Relaxed point defects in TiSn7O16 (Immm)

Each is one defect in a periodic cell, named by the atoms that it adds and removes. Nearby atoms may have rearranged, and its site needn't be the most stable one. Unless it was free, the lattice is the bulk crystal's, which may come from another functional.

One interstitial Ga atom (GaO64Sn28Ti4, charge +3), loosely relaxed in r2SCAN:
97
Lattice="-6.7004 6.7078 0 6.7004 6.7078 0 0 0 -12.6915" pbc="T T T"
Ga 1.607 1.612 -12.688
O -1.323 3.325 -12.686
O 1.301 3.455 -12.686
Sn 3.493 3.594 -12.686
O -4.644 6.529 -12.686
O 2.011 6.627 -12.686
O 4.63 6.619 -12.686
O -1.969 6.709 -12.686
Ti 0.034 6.709 -12.686
Sn 3.328 10.045 -12.686
O -1.246 10.09 -12.686
O 1.304 10.133 -12.685
Ti -0.255 13.094 -12.686
O 0.16 1.288 -11.325
O -3.575 8.726 -11.284
O -0.04 5.456 -11.155
O 0.049 7.964 -11.19
Sn -0.112 3.439 -11.059
O -3.272 4.602 -11.068
Sn -3.234 6.611 -11.08
Sn 3.293 6.732 -11.067
O 3.307 8.748 -11.101
Sn 0.033 10 -11.078
O -0.068 12.108 -11.132
O 3.379 4.679 -11.025
O -4.623 6.693 -9.559
O -1.344 9.956 -9.555
Sn 0.032 0.036 -9.535
O -1.335 3.267 -9.482
O 1.266 3.344 -9.544
Sn 0.016 6.727 -9.507
O 2.047 6.691 -9.482
O -2.022 6.789 -9.495
O 4.677 6.786 -9.544
Sn -3.395 10.012 -9.471
O 1.288 10.072 -9.5
Sn 3.325 10.02 -9.446
O -0.03 12.107 -7.973
O 0.05 1.3 -7.933
Sn -0.009 3.347 -7.891
O -3.341 4.629 -7.864
O 3.365 4.617 -7.875
O -0.029 5.391 -7.95
Sn -3.355 6.699 -7.904
Sn 3.377 6.696 -7.905
O 0.025 8.019 -7.92
O -3.397 8.765 -7.855
Sn -0.039 10.061 -7.903
O 3.318 8.764 -7.829
O -1.361 3.331 -6.34
O 1.349 3.386 -6.34
Ti 3.331 3.381 -6.34
O 2.053 6.647 -6.34
O -4.666 6.66 -6.34
O -2.036 6.717 -6.34
Sn 0.011 6.691 -6.34
O 4.684 6.695 -6.34
O -1.38 10.063 -6.34
O 1.326 10.104 -6.34
Ti 3.316 10.069 -6.34
Sn 0.01 13.383 -6.341
O 3.318 8.764 -4.852
Sn -0.009 3.347 -4.79
O -3.34 4.629 -4.817
O 3.367 4.617 -4.805
Sn -3.354 6.698 -4.777
Sn 3.377 6.696 -4.775
O 0.025 8.018 -4.76
O -3.397 8.765 -4.825
Sn -0.039 10.061 -4.777
O 0.051 1.3 -4.748
O -0.029 5.391 -4.731
O -0.03 12.107 -4.708
O -1.334 3.267 -3.198
Sn 0.017 6.727 -3.174
O 2.047 6.691 -3.198
O -2.022 6.789 -3.185
Sn -3.395 10.012 -3.209
Sn 3.325 10.02 -3.235
O 1.288 10.072 -3.18
Sn 0.032 0.035 -3.146
O 1.266 3.344 -3.136
O -4.623 6.692 -3.122
O 4.677 6.786 -3.137
O -1.343 9.956 -3.124
O 3.38 4.679 -1.655
Sn -0.112 3.439 -1.622
O -3.273 4.603 -1.612
Sn -3.234 6.611 -1.6
Sn 3.293 6.732 -1.613
O 3.307 8.748 -1.579
Sn 0.033 10 -1.601
O -0.04 5.456 -1.525
O 0.049 7.964 -1.491
O -0.068 12.108 -1.549
O 0.16 1.287 -1.357
O -3.573 8.727 -1.397

One interstitial Ga atom (GaO64Sn28Ti4, charge +1), loosely relaxed in r2SCAN:
97
Lattice="-6.7004 6.7078 0 6.7004 6.7078 0 0 0 -12.6915" pbc="T T T"
O 1.28 10.044 -12.652
O -1.339 10.093 -12.687
O -0.076 1.265 -11.184
O -0.018 5.463 -11.177
Ga -4.599 5.906 -11.173
Sn -2.422 7.182 -11.169
Sn -0.032 3.367 -11.109
O -3.411 4.502 -11.084
O 3.309 4.733 -11.096
Sn 3.356 6.718 -11.12
O -0.332 7.946 -11.127
O 3.38 8.707 -11.099
O -3.356 8.963 -11.071
Sn -0.061 10.034 -11.096
O 0.218 12.144 -11.127
O -1.323 3.355 -9.507
O 1.261 3.376 -9.515
Sn 0.095 6.667 -9.462
O 4.613 6.68 -9.497
O 2.073 6.76 -9.518
Sn 6.598 6.773 -9.469
O 1.273 10.006 -9.532
O -1.334 10.125 -9.499
Sn 3.306 3.46 -9.443
O -4.773 6.686 -9.446
Sn 3.334 9.972 -9.448
O -1.909 6.674 -9.259
O -0.069 1.336 -7.891
Sn -0.021 3.365 -7.888
O -3.408 4.612 -7.867
O 0.103 5.385 -7.883
Sn -3.402 6.702 -7.906
Sn 3.324 6.713 -7.877
O 0.064 8.029 -7.91
O -3.391 8.797 -7.873
Sn -0.015 10.071 -7.899
O -0.053 12.116 -7.918
O 3.303 4.664 -7.815
O 3.346 8.76 -7.821
O 1.332 3.321 -6.324
Ti 3.323 3.327 -6.325
O -1.378 3.394 -6.336
O -4.696 6.716 -6.332
O -2.061 6.698 -6.345
Sn -0.027 6.718 -6.327
O 2.014 6.725 -6.319
O 4.644 6.701 -6.328
Sn 6.673 6.708 -6.325
O -1.378 10.049 -6.346
O 1.33 10.082 -6.331
Ti 3.319 10.087 -6.324
Sn -0.027 3.36 -4.775
O -3.38 4.643 -4.834
O 3.329 4.622 -4.828
Sn -3.361 6.707 -4.779
Sn 3.33 6.705 -4.771
O -0.031 8.033 -4.757
O -3.361 8.772 -4.834
O 3.34 8.791 -4.833
Sn -0.033 10.064 -4.774
O -0.033 12.097 -4.758
O -0.047 1.306 -4.738
O -0.009 5.411 -4.738
O 1.285 3.308 -3.181
Sn 3.331 3.333 -3.209
O -1.329 3.398 -3.167
O -4.688 6.714 -3.198
O -2.068 6.703 -3.189
Sn -0.023 6.75 -3.174
O 2.026 6.727 -3.199
O 4.634 6.703 -3.187
O -1.328 10.037 -3.161
O 1.28 10.092 -3.178
Sn 3.322 10.071 -3.216
Sn -0.027 13.382 -3.177
O -0.091 1.308 -1.564
Sn -0.013 3.369 -1.602
O -3.411 4.636 -1.582
O 3.303 4.677 -1.628
O 0.155 5.409 -1.584
Sn -3.399 6.698 -1.608
Sn 3.322 6.707 -1.619
O 3.352 8.737 -1.627
O -3.39 8.765 -1.566
Sn -0.012 10.076 -1.577
O 0.125 8.015 -1.543
O -0.104 12.139 -1.537
O -1.782 6.674 -0.379
O -4.88 6.668 -0.181
Ti -0.126 0.133 -0.119
Ti 0.104 6.614 -0.139
O -1.324 3.377 -0.018
O 1.27 3.356 -0.002
Sn 3.306 3.447 -0.019
O 4.668 6.677 -0.027
O 2.022 6.751 -0.007
Sn 3.339 9.978 -0.026
